Relaxed structures from a DFT study of these cases:
- tetrakis(ethylmethylamido)hafnium adsorbed on a full inhibitor layer of acetic acid (bound by AcOH + NH2* → C2H3O2* + NH3; 4.3 per nm²) on amorphous Si3N4 with 4.3 NH2 and 4.3 NH per nm²
- the reaction N-H* + Hf(NEtMe)4 → N-Hf(NEtMe)3* + HNEtMe (Hf(NEtMe)4 = tetrakis(ethylmethylamido)hafnium) at a full inhibitor layer of acetic acid (bound by AcOH + NH2* → C2H3O2* + NH3; 4.3 per nm²) on amorphous Si3N4 with 4.3 NH2 and 4.3 NH per nm²
- the reaction [C2H3O2]* + Hf(NEtMe)4 → NEtMe* + [C2H3O2]Hf(NEtMe)3 (Hf(NEtMe)4 = tetrakis(ethylmethylamido)hafnium) at a full inhibitor layer of acetic acid (bound by AcOH + NH2* → C2H3O2* + NH3; 4.3 per nm²) on amorphous Si3N4 with 4.3 NH2 and 4.3 NH per nm²
- tetrakis(ethylmethylamido)hafnium adsorbed on a full inhibitor layer of acetic acid (bound by AcOH + NH2* → C2H3O2* + NH3; 4.3 per nm²), less one molecule per cell, on amorphous Si3N4 with 4.3 NH2 and 4.3 NH per nm²
- the reaction N-H* + Hf(NEtMe)4 → N-Hf(NEtMe)3* + HNEtMe (Hf(NEtMe)4 = tetrakis(ethylmethylamido)hafnium) at a full inhibitor layer of acetic acid (bound by AcOH + NH2* → C2H3O2* + NH3; 4.3 per nm²), less one molecule per cell, on amorphous Si3N4 with 4.3 NH2 and 4.3 NH per nm²
- the reaction [C2H3O2]* + Hf(NEtMe)4 → NEtMe* + [C2H3O2]Hf(NEtMe)3 (Hf(NEtMe)4 = tetrakis(ethylmethylamido)hafnium) at a full inhibitor layer of acetic acid (bound by AcOH + NH2* → C2H3O2* + NH3; 4.3 per nm²), less one molecule per cell, on amorphous Si3N4 with 4.3 NH2 and 4.3 NH per nm²

They can include metastable forms and reference structures, such as a clean host or a free molecule. Learned potentials proposed many of the starting structures, and made any amorphous part.

A slab (C22H65HfN45O10Si31), relaxed in r2SCAN+rVV10 with the first 39 atoms held:
174
Lattice="10.7284 0 0 0.5929 10.8538 0 0 0 30" pbc="T T F"
H 2.188 4.547 6
H 5.754 2.33 6.18
H 10.494 4.261 6.169
H 3.997 7.335 6.398
H 6.981 8.052 6.417
H 3.483 2.948 6.589
H 6.258 10.457 6.727
H 5.228 4.859 6.786
Si 1.007 4.577 6.898
H 1.956 8.568 7.009
H 10.335 1.802 7.178
N 3.734 6.919 7.282
Si 5.192 1.868 7.478
N 3.711 2.662 7.536
N 8.811 6.255 7.483
H 2.967 10.382 7.474
N 5.474 0.144 7.553
H 8.732 0.884 7.606
H 11.187 8.916 7.608
N 0.959 6.191 7.706
Si 7.428 7.49 7.714
N 8.138 0.096 7.828
Si 4.791 5.75 7.882
Si 2.231 7.385 7.867
N 10.335 8.554 8.019
N 1.193 3.546 8.275
Si 10.277 6.88 8.401
N 3.258 10.443 8.433
Si 10.619 2.415 8.501
N 6.178 6.616 8.522
Si 6.697 0.455 8.707
N 6.376 2.136 8.839
Si 2.889 3.427 8.774
Si 9.291 9.658 8.783
Si 8.696 4.95 8.914
N 7.897 8.588 8.904
N 9.094 3.269 8.985
N 3.942 4.813 9.137
N 2.371 7.853 9.543
Si 2.239 0.788 9.61
N 0.518 1.131 9.582
Si 3.465 9.261 9.642
Si 7.488 3.043 9.828
N 9.812 5.965 9.793
N 7.276 4.753 9.894
N 3.061 2.257 9.977
N 4.966 8.644 10.018
Si 6.615 8.93 10.014
Si 6.412 6.212 10.22
N 7.119 10.528 10.335
N 9.667 10.456 10.319
Si 3.932 5.094 10.828
N 3.361 10.555 10.812
Si 10.531 0.214 10.928
Si 1.969 7.095 11.128
N 7.008 7.63 11.115
N 2.294 5.348 11.248
N 5.003 6.298 11.232
N 7.769 2.476 11.456
Si 10.054 5.771 11.461
Si 8.447 10.233 11.497
Si 3.663 2.448 11.574
N 4.677 3.776 11.591
Si 4.711 7.953 11.66
N 0.943 9.67 11.736
N 10.524 4.117 11.826
N 0.4 7.053 11.822
N 4.716 1.225 12.103
Si 9.427 2.774 12.23
N 3.036 8.024 12.161
N 10.449 1.365 12.28
Si 1.46 4.247 12.312
Si 4.318 10.692 12.259
Si 6.409 1.651 12.407
N 8.998 8.809 12.426
N 2.222 2.697 12.539
H 4.953 4.088 12.521
N 8.729 6.012 12.5
Si 7.943 7.487 12.512
Si 10.682 8.541 12.617
N 5.186 9.277 12.688
N 7.228 0.225 12.809
Si 2.108 9.337 12.988
H 8.386 5.259 13.079
H 6.068 9.461 13.147
Si 1.266 1.407 13.183
N 2.308 0.015 13.324
H 7.714 0.218 13.694
O 6.2 2.601 13.792
O 8.999 3.305 13.777
O 1.468 4.882 13.882
O 3.697 5.168 13.864
O 7.105 7.607 13.98
O 6.55 5.442 14.143
N 0.906 8.741 14.101
C 2.649 5.13 14.474
C 6.651 6.535 14.65
O 0.728 1.844 14.695
C 5.528 2.067 14.83
O 5.278 0.885 14.917
O 8.535 1.424 14.883
C 8.609 2.634 14.852
H 9.831 7.252 14.883
H 10.183 5.544 15.076
H 4.047 7.933 15.137
H 3.387 9.566 15.053
H 8.457 9.659 15.157
H 10.233 10.803 15.446
H 3.109 0.956 15.572
H 5.474 4.059 15.624
C 9.831 6.434 15.611
H 7.715 4.353 15.688
C 3.792 8.821 15.731
H 3.999 3.099 15.801
C 5.087 3.07 15.843
C 1.259 2.028 15.92
C 2.563 5.354 15.934
H 8.791 6.273 15.91
C 8.296 3.498 16.018
H 2.452 6.428 16.107
C 6.307 6.796 16.082
H 4.724 9.267 16.096
H 5.262 6.533 16.229
C 8.713 9.703 16.216
C 2.358 1.116 16.343
N 10.089 10.299 16.317
H 9.24 3.844 16.434
H 1.714 4.848 16.371
H 3.492 5.044 16.405
H 6.473 7.829 16.367
Hf 0.822 8.535 16.457
H 1.944 0.124 16.562
O 0.774 2.859 16.649
H 8.762 8.664 16.559
H 6.898 6.135 16.717
H 6.654 10.057 16.662
H 7.043 0.632 16.802
H 5.355 2.725 16.842
H 7.76 2.93 16.774
N 10.654 6.76 16.759
N 2.856 8.538 16.807
C 7.625 10.417 16.997
H 9.179 1.379 17.129
H 2.804 1.497 17.26
H 10.566 4.757 17.283
C 9.651 0.439 17.395
H 10.705 0.622 17.576
H 3.939 6.961 17.71
C 10.53 5.731 17.778
C 3.496 7.935 17.971
H 5.494 8.83 18.06
H 7.711 10.242 18.07
H 9.526 5.796 18.237
H 9.225 0.062 18.315
H 1.843 5.504 18.465
H 9.329 8.058 18.534
N 0.534 8.898 18.54
C 4.579 8.774 18.646
H 2.711 7.715 18.689
H 4.241 9.796 18.83
C 0.851 5.699 18.874
H 2.214 10.077 18.854
C 10.019 8.564 19.21
H 0.897 6.627 19.434
C 1.33 9.754 19.407
H 0.612 4.883 19.56
H 4.839 8.327 19.609
H 9.506 9.459 19.606
H 0.773 10.675 19.657
H 10.157 7.901 20.076
H 2.316 8.211 20.615
C 1.764 9.143 20.744
H 2.411 9.846 21.274
H 0.908 8.939 21.389

A slab (C19H56HfN44O10Si31), relaxed in r2SCAN+rVV10 with the first 39 atoms held:
161
Lattice="10.7284 0 0 0.5929 10.8538 0 0 0 30" pbc="T T F"
H 2.188 4.547 6
H 5.754 2.33 6.18
H 10.494 4.261 6.169
H 3.997 7.335 6.398
H 6.981 8.052 6.417
H 3.483 2.948 6.589
H 6.258 10.457 6.727
H 5.228 4.859 6.786
Si 1.007 4.577 6.898
H 1.956 8.568 7.009
H 10.335 1.802 7.178
N 3.734 6.919 7.282
Si 5.192 1.868 7.478
N 3.711 2.662 7.536
N 8.811 6.255 7.483
H 2.967 10.382 7.474
N 5.474 0.144 7.553
H 8.732 0.884 7.606
H 11.187 8.916 7.608
N 0.959 6.191 7.706
Si 7.428 7.49 7.714
N 8.138 0.096 7.828
Si 4.791 5.75 7.882
Si 2.231 7.385 7.867
N 10.335 8.554 8.019
N 1.193 3.546 8.275
Si 10.277 6.88 8.401
N 3.258 10.443 8.433
Si 10.619 2.415 8.501
N 6.178 6.616 8.522
Si 6.697 0.455 8.707
N 6.376 2.136 8.839
Si 2.889 3.427 8.774
Si 9.291 9.658 8.783
Si 8.696 4.95 8.914
N 7.897 8.588 8.904
N 9.094 3.269 8.985
N 3.942 4.813 9.137
N 2.371 7.853 9.543
Si 2.261 0.794 9.613
N 0.541 1.149 9.569
Si 3.469 9.262 9.643
Si 7.489 3.038 9.843
N 9.809 5.955 9.791
N 7.273 4.75 9.89
N 3.088 2.259 9.983
N 4.965 8.636 10.012
Si 6.613 8.928 10.013
Si 6.406 6.204 10.218
N 7.101 10.532 10.331
N 9.648 10.532 10.295
Si 3.932 5.078 10.83
N 3.399 10.564 10.815
Si 10.526 0.257 10.892
Si 1.979 7.069 11.107
N 6.98 7.625 11.115
N 4.996 6.287 11.23
N 2.294 5.329 11.252
N 7.767 2.488 11.483
Si 10.045 5.752 11.46
Si 8.432 10.288 11.477
Si 3.674 2.443 11.594
N 4.681 3.775 11.612
N 0.965 9.673 11.596
Si 4.723 7.943 11.653
N 0.4 7.044 11.77
N 10.517 4.116 11.876
N 3.035 8.014 12.14
N 4.727 1.235 12.177
N 10.467 1.358 12.274
Si 9.424 2.759 12.289
Si 1.465 4.24 12.339
N 8.997 8.825 12.297
Si 4.337 10.692 12.279
Si 10.662 8.564 12.441
Si 6.429 1.676 12.482
N 2.229 2.691 12.54
H 4.948 4.097 12.541
N 8.71 6.018 12.489
Si 7.949 7.509 12.489
N 5.188 9.264 12.693
N 7.256 0.241 12.835
Si 2.105 9.354 12.871
Si 1.27 1.404 13.194
H 8.438 5.311 13.16
H 6.053 9.413 13.193
N 2.89 10.842 13.325
H 7.724 0.148 13.729
O 6.235 2.639 13.851
O 9 3.19 13.853
O 1.488 4.896 13.895
O 3.701 5.267 13.915
N 0.84 8.771 13.926
O 7.201 7.743 13.969
O 6.595 5.638 14.445
C 2.644 5.215 14.505
H 10.346 6.341 14.649
O 0.774 1.901 14.688
C 6.784 6.774 14.808
O 8.814 1.224 14.929
C 5.626 2.124 14.948
C 8.73 2.426 14.936
O 5.517 0.934 15.135
H 3.483 8.584 15.183
H 3.135 1.02 15.528
H 8.948 5.806 15.586
C 10.017 6.036 15.645
H 4.008 3.223 15.679
H 5.506 4.147 15.664
C 1.272 2.044 15.928
C 5.082 3.169 15.866
H 7.748 4.087 15.859
H 10.538 5.098 15.866
H 8.475 9.52 15.894
C 2.508 5.462 15.969
Hf 0.55 8.739 15.998
C 8.337 3.217 16.138
H 1.876 6.332 16.167
C 6.676 7.27 16.209
H 6.221 8.257 16.236
C 2.398 1.155 16.316
C 3.612 8.672 16.266
H 3.492 5.625 16.398
H 4.282 9.526 16.432
H 1.983 0.16 16.521
H 2.008 4.621 16.451
H 9.252 3.544 16.632
N 10.275 7.084 16.612
H 7.695 7.387 16.586
H 4.129 7.767 16.601
O 0.757 2.838 16.681
H 7.686 0.16 16.78
H 7.791 2.57 16.822
H 6.134 6.56 16.828
C 8.72 10.014 16.841
H 5.217 2.852 16.9
N 2.34 8.795 16.95
N 10.158 10.073 17.041
H 2.858 1.528 17.228
H 8.211 9.457 17.642
H 9.598 1.199 17.727
C 9.953 0.204 18.033
H 8.854 6.33 17.961
C 9.88 6.735 17.966
H 0.315 0.266 18.056
H 10.81 4.765 18.109
C 2.454 8.574 18.386
H 2.907 7.584 18.567
H 9.849 7.655 18.56
C 10.784 5.711 18.65
H 1.079 6.086 18.721
H 1.445 8.536 18.812
H 4.29 9.687 18.752
H 2.813 10.615 19.04
C 3.268 9.628 19.132
C 10.038 10.762 19.443
H 8.948 10.747 19.481
H 10.425 5.509 19.662
H 10.4 9.792 19.796
H 9.792 0.674 20.139
H 3.322 9.375 20.192

A slab (C10H33N41O10Si31), relaxed in r2SCAN+rVV10 with the first 39 atoms held:
125
Lattice="10.7284 0 0 0.5929 10.8538 0 0 0 25" pbc="T T F"
H 2.188 4.547 6
H 5.754 2.33 6.18
H 10.494 4.261 6.169
H 3.997 7.335 6.398
H 6.981 8.052 6.418
H 3.483 2.948 6.589
H 6.258 10.457 6.727
H 5.228 4.859 6.786
Si 1.007 4.577 6.898
H 1.956 8.568 7.009
H 10.335 1.802 7.179
N 3.734 6.919 7.282
Si 5.192 1.868 7.478
N 3.711 2.662 7.536
N 8.811 6.255 7.483
H 2.967 10.382 7.474
N 5.474 0.144 7.553
H 8.732 0.884 7.606
H 11.187 8.916 7.608
N 0.959 6.191 7.706
Si 7.428 7.49 7.714
N 8.138 0.096 7.828
Si 4.791 5.75 7.882
Si 2.231 7.385 7.867
N 10.335 8.554 8.019
N 1.193 3.546 8.275
Si 10.277 6.88 8.401
N 3.258 10.443 8.433
Si 10.619 2.415 8.501
N 6.178 6.616 8.522
Si 6.697 0.455 8.707
N 6.376 2.136 8.839
Si 2.889 3.427 8.774
Si 9.291 9.658 8.783
Si 8.696 4.95 8.914
N 7.897 8.588 8.904
N 9.094 3.269 8.985
N 3.942 4.813 9.137
N 2.371 7.853 9.543
Si 2.259 0.793 9.617
N 0.536 1.144 9.576
Si 3.485 9.259 9.635
Si 7.493 3.038 9.838
N 9.797 5.961 9.79
N 7.269 4.744 9.878
N 3.079 2.263 9.988
N 4.978 8.628 10.015
Si 6.633 8.918 10.033
Si 6.419 6.199 10.213
N 7.103 10.529 10.344
N 9.641 10.511 10.317
Si 3.932 5.092 10.829
N 3.416 10.557 10.808
Si 10.515 0.262 10.905
Si 1.969 7.068 11.104
N 7.046 7.587 11.084
N 5.011 6.289 11.237
N 2.301 5.336 11.274
N 7.774 2.505 11.477
Si 10.033 5.748 11.451
Si 8.419 10.296 11.516
Si 3.667 2.456 11.599
N 4.659 3.799 11.636
Si 4.708 7.941 11.641
N 0.963 9.686 11.622
N 0.386 7.049 11.749
N 10.514 4.107 11.827
N 4.751 1.263 12.148
N 3.036 7.996 12.14
N 10.466 1.36 12.292
Si 9.421 2.765 12.278
Si 1.446 4.233 12.332
Si 4.382 10.712 12.253
Si 10.652 8.562 12.437
N 8.976 8.834 12.365
Si 6.441 1.715 12.493
N 2.22 2.698 12.548
N 8.705 5.989 12.506
Si 7.943 7.488 12.502
H 4.888 4.108 12.578
N 5.251 9.284 12.603
Si 2.146 9.363 12.845
N 7.29 0.3 12.866
Si 1.284 1.393 13.2
N 2.938 10.845 13.303
H 8.766 5.48 13.382
H 5.795 9.243 13.45
H 7.777 0.243 13.756
O 6.272 2.715 13.837
O 9.067 3.182 13.851
O 1.333 4.95 13.862
O 6.946 7.557 13.85
N 0.877 8.794 13.88
O 3.541 5.178 14.21
C 2.394 5.338 14.578
H 0.968 8.1 14.606
O 0.851 1.797 14.738
C 5.626 2.27 14.949
C 8.958 2.563 15.048
O 5.205 1.144 15.058
C 7.172 7.07 15.088
O 8.623 1.412 15.179
O 8.217 6.557 15.41
H 5.119 6.746 15.5
H 5.583 4.316 15.6
H 2.784 0.089 15.91
C 1.609 1.821 15.873
C 2.026 5.993 15.875
H 0.963 6.222 15.93
C 5.536 3.313 16.016
H 2.628 6.892 16.012
C 5.974 7.244 15.966
H 5.734 8.307 16.042
H 10.312 3.834 16.055
H 8.65 4.382 16.114
C 9.281 3.494 16.169
H 1.679 10.643 16.284
C 1.915 0.478 16.448
O 1.946 2.871 16.353
H 4.612 3.173 16.574
H 6.378 3.166 16.697
H 2.27 5.294 16.677
H 6.166 6.833 16.953
H 9.157 2.986 17.122
H 2.16 0.576 17.502

A slab (C11H38N42O8Si31), relaxed in r2SCAN+rVV10 with the first 39 atoms held:
130
Lattice="10.7284 0 0 0.5929 10.8538 0 0 0 30" pbc="T T F"
H 2.188 4.547 6
H 5.754 2.33 6.18
H 10.494 4.261 6.169
H 3.997 7.335 6.398
H 6.981 8.052 6.417
H 3.483 2.948 6.589
H 6.258 10.457 6.727
H 5.228 4.859 6.786
Si 1.007 4.577 6.898
H 1.956 8.568 7.009
H 10.335 1.802 7.178
N 3.734 6.919 7.282
Si 5.192 1.868 7.478
N 3.711 2.662 7.536
N 8.811 6.255 7.483
H 2.967 10.382 7.474
N 5.474 0.144 7.553
H 8.732 0.884 7.606
H 11.187 8.916 7.608
N 0.959 6.191 7.706
Si 7.428 7.49 7.714
N 8.138 0.096 7.828
Si 4.791 5.75 7.882
Si 2.231 7.385 7.867
N 10.335 8.554 8.019
N 1.193 3.546 8.275
Si 10.277 6.88 8.401
N 3.258 10.443 8.433
Si 10.619 2.415 8.501
N 6.178 6.616 8.522
Si 6.697 0.455 8.707
N 6.376 2.136 8.839
Si 2.889 3.427 8.774
Si 9.291 9.658 8.783
Si 8.696 4.95 8.914
N 7.897 8.588 8.904
N 9.094 3.269 8.985
N 3.942 4.813 9.137
N 2.371 7.853 9.543
Si 2.257 0.794 9.622
N 0.533 1.152 9.591
Si 3.487 9.259 9.633
Si 7.496 3.035 9.833
N 9.798 5.958 9.784
N 7.269 4.74 9.877
N 3.069 2.271 10.003
N 4.98 8.628 10.019
Si 6.637 8.915 10.038
Si 6.421 6.195 10.21
N 7.105 10.529 10.345
N 9.644 10.518 10.323
Si 3.931 5.089 10.828
N 3.426 10.557 10.8
Si 10.518 0.27 10.927
Si 1.964 7.064 11.098
N 7.059 7.576 11.073
N 5.013 6.285 11.235
N 2.297 5.332 11.27
Si 10.033 5.742 11.441
N 7.777 2.49 11.466
Si 8.422 10.305 11.518
Si 3.655 2.453 11.622
N 4.649 3.796 11.639
Si 4.696 7.933 11.634
N 0.964 9.678 11.611
N 11.107 7.048 11.738
N 10.515 4.096 11.802
N 3.031 7.984 12.138
N 4.745 1.261 12.169
Si 4.385 10.7 12.249
N 10.47 1.351 12.34
Si 9.426 2.757 12.279
Si 1.436 4.227 12.319
Si 10.645 8.56 12.427
N 8.967 8.841 12.375
Si 6.442 1.726 12.492
N 8.706 5.987 12.497
Si 7.942 7.485 12.497
N 2.217 2.705 12.593
H 4.924 4.108 12.566
N 5.279 9.271 12.586
Si 2.147 9.357 12.835
N 7.326 0.335 12.868
Si 1.296 1.393 13.3
H 8.748 5.436 13.345
N 2.957 10.813 13.297
H 5.643 9.174 13.522
H 7.596 0.093 13.809
O 6.257 2.774 13.798
O 9.055 3.276 13.817
O 1.292 4.988 13.841
O 6.945 7.52 13.857
N 0.869 8.793 13.862
O 3.476 5.381 14.196
C 2.315 5.477 14.541
H 0.933 8.145 14.63
C 5.702 2.317 14.95
N 0.984 1.734 14.959
H 10.364 0.146 15.126
O 5.373 1.167 15.11
C 8.891 2.794 15.064
H 2.532 3.15 15.102
C 7.351 7.263 15.113
O 8.396 1.723 15.308
O 8.5 7.007 15.39
H 4.893 4.185 15.548
C 2.069 2.37 15.7
H 5.37 6.762 15.71
C 0.331 0.686 15.768
C 1.893 6.116 15.834
H 2.583 10.122 15.76
H 8.916 4.759 15.924
H 0.825 6.325 15.861
H 2.862 1.667 15.977
C 5.546 3.41 15.958
H 10.436 3.895 15.968
H 2.478 7.019 16.005
C 9.359 3.776 16.091
C 6.215 7.343 16.085
H 6.516 3.871 16.152
H 5.888 8.384 16.158
H 10.454 1.174 16.539
C 1.857 10.542 16.456
H 1.674 2.816 16.623
H 2.128 5.419 16.643
H 5.133 3.007 16.879
H 1.251 9.73 16.864
H 9.13 3.414 17.09
H 6.531 6.995 17.064
H 1.809 0.141 17.286

A molecule (C11H27HfN3O2), relaxed in r2SCAN+rVV10:
44
C11H27HfN3O2
C -2.056 1.593 -3.609
C -1.298 0.976 -2.479
O -0.231 0.323 -2.681
O -1.723 1.102 -1.285
H -1.584 1.372 -4.562
H -2.106 2.671 -3.455
H -3.082 1.223 -3.599
Hf 0.035 -0.001 -0.447
C -3.043 1.186 1.857
C -1.529 1.358 1.772
N -0.804 0.15 1.401
C -0.822 -0.858 2.443
H -3.323 0.458 2.62
H -3.433 0.85 0.896
H -3.522 2.133 2.112
H -1.311 2.139 1.035
H -1.146 1.729 2.737
H -1.828 -1.252 2.642
H -0.44 -0.454 3.392
H -0.188 -1.7 2.158
C -1.679 -2.466 -0.994
C -0.288 -3.009 -0.695
N 0.658 -1.934 -0.474
C 2 -2.429 -0.253
H -1.681 -1.889 -1.924
H -2.043 -1.831 -0.178
H -2.401 -3.274 -1.114
H -0.332 -3.666 0.189
H 0.044 -3.644 -1.532
H 2.692 -1.601 -0.09
H 2.363 -3.015 -1.109
H 2.048 -3.083 0.631
C 3.092 1.213 1.819
C 2.098 1.935 0.914
N 1.676 1.14 -0.229
C 2.655 1.106 -1.304
H 3.393 1.851 2.653
H 3.995 0.926 1.278
H 2.634 0.308 2.225
H 2.537 2.88 0.559
H 1.214 2.197 1.5
H 3.624 0.707 -0.976
H 2.83 2.107 -1.72
H 2.305 0.471 -2.124

A slab (C20H64HfN46O8Si31), relaxed in r2SCAN+rVV10 with the first 39 atoms held:
170
Lattice="10.7284 0 0 0.5929 10.8538 0 0 0 30" pbc="T T F"
H 2.188 4.547 6
H 5.754 2.33 6.18
H 10.494 4.261 6.169
H 3.997 7.335 6.398
H 6.981 8.052 6.418
H 3.483 2.948 6.589
H 6.258 10.457 6.727
H 5.228 4.859 6.786
Si 1.007 4.577 6.898
H 1.956 8.568 7.009
H 10.335 1.802 7.178
N 3.734 6.919 7.282
Si 5.192 1.868 7.478
N 3.711 2.662 7.536
N 8.811 6.255 7.483
H 2.967 10.382 7.474
N 5.474 0.144 7.553
H 8.732 0.884 7.606
H 11.187 8.916 7.608
N 0.959 6.191 7.706
Si 7.428 7.49 7.714
N 8.138 0.096 7.828
Si 4.791 5.75 7.882
Si 2.231 7.385 7.867
N 10.335 8.554 8.019
N 1.193 3.546 8.275
Si 10.277 6.88 8.401
N 3.258 10.443 8.433
Si 10.619 2.415 8.501
N 6.178 6.616 8.522
Si 6.697 0.455 8.707
N 6.376 2.136 8.839
Si 2.889 3.427 8.774
Si 9.291 9.658 8.783
Si 8.696 4.95 8.914
N 7.897 8.588 8.904
N 9.094 3.269 8.985
N 3.942 4.813 9.137
N 2.371 7.853 9.543
Si 2.259 0.796 9.616
N 0.539 1.143 9.57
Si 3.479 9.262 9.638
Si 7.49 3.032 9.839
N 9.798 5.96 9.781
N 7.273 4.742 9.889
N 3.088 2.261 9.989
N 4.977 8.644 10.027
Si 6.636 8.92 10.033
Si 6.423 6.201 10.214
N 7.107 10.53 10.34
N 9.647 10.516 10.314
Si 3.938 5.088 10.831
N 3.404 10.561 10.815
Si 10.517 0.274 10.907
Si 1.97 7.067 11.103
N 7.039 7.592 11.085
N 5.013 6.29 11.24
N 2.312 5.341 11.283
Si 10.038 5.746 11.441
N 7.753 2.462 11.466
Si 8.429 10.317 11.507
Si 3.666 2.451 11.607
N 4.663 3.793 11.641
Si 4.704 7.944 11.637
N 0.946 9.694 11.643
N 11.11 7.055 11.725
N 10.532 4.106 11.785
N 3.034 7.996 12.142
N 4.735 1.254 12.187
N 10.465 1.375 12.275
Si 9.406 2.8 12.303
Si 1.443 4.23 12.316
Si 4.357 10.707 12.271
Si 10.636 8.553 12.431
N 8.955 8.846 12.373
Si 6.438 1.712 12.495
N 2.22 2.696 12.544
N 8.729 6.016 12.502
Si 7.932 7.488 12.509
H 4.89 4.098 12.585
N 5.258 9.285 12.616
N 7.386 0.364 12.886
Si 2.13 9.352 12.855
Si 1.267 1.404 13.191
H 8.601 5.36 13.268
N 2.909 10.841 13.325
H 5.587 9.164 13.565
H 7.789 10.667 13.712
O 6.243 2.713 13.846
N 9.003 3.273 13.879
O 1.28 4.896 13.867
O 6.986 7.575 13.892
N 0.875 8.73 13.877
H 8.077 3.261 14.269
O 3.476 5.05 14.29
H 9.655 3.807 14.435
H 9.249 0.604 14.622
H 1.003 7.99 14.553
O 0.886 1.95 14.712
C 2.325 5.133 14.675
C 5.82 2.153 15.018
C 6.859 6.744 14.958
O 5.654 0.961 15.129
O 7.575 5.793 15.145
H 4.789 6.943 15.298
H 11.083 10.475 15.37
C 9.864 0.501 15.522
C 10.694 1.721 15.645
H 4.787 3.823 15.782
C 5.72 7.155 15.835
H 3.04 0.879 16.03
H 5.757 8.227 16.04
C 5.613 3.171 16.083
C 1.913 5.483 16.064
H 1.029 6.123 16.06
H 6.494 3.811 16.169
H 9.239 0.39 16.404
H 2.387 9.708 16.391
O 10.569 2.567 16.525
H 1.617 4.569 16.603
H 2.732 5.955 16.602
H 5.736 6.587 16.761
H 5.393 2.682 17.027
C 2.881 1.163 17.08
H 2.797 2.255 17.11
H 8.394 2.49 17.406
C 2.348 9.959 17.469
N 1.695 0.539 17.638
H 3.796 0.883 17.63
H 10.957 9.563 17.715
H 7.388 1.095 17.824
H 3.295 9.572 17.889
H 1.269 8.153 17.973
H 9.637 4.261 18.141
C 1.186 9.233 18.123
C 8.06 1.868 18.238
H 10.702 5.669 18.199
H 3.62 3.83 18.527
Hf 0.45 1.814 18.708
C 10.431 4.736 18.723
N 9.191 1.27 18.922
H 7.445 2.5 18.895
N 0.848 3.859 18.879
H 2.009 5.559 19.223
H 1.17 9.42 19.198
H 8.838 10.282 19.294
C 3.237 3.832 19.551
C 1.893 4.535 19.622
H 9.997 5.038 19.691
C 8.752 0.236 19.853
H 3.154 2.795 19.888
H 3.213 10.78 20.04
H 3.971 4.336 20.184
H 10.231 10.646 20.313
H 6.848 1.041 20.562
N 1.124 1.256 20.559
H 1.606 4.669 20.681
C 2.189 0.354 20.949
C 7.814 0.723 20.956
H 10.623 2.771 21.339
H 2.997 0.923 21.444
H 1.553 9.484 21.449
H 8.258 1.564 21.493
C 0.567 1.981 21.688
H 8.222 10.773 21.673
C 2.355 10.081 21.889
H 3.2 9.42 22.096
H 1.357 2.461 22.287
H 10.713 1.34 22.365
H 1.999 10.467 22.845
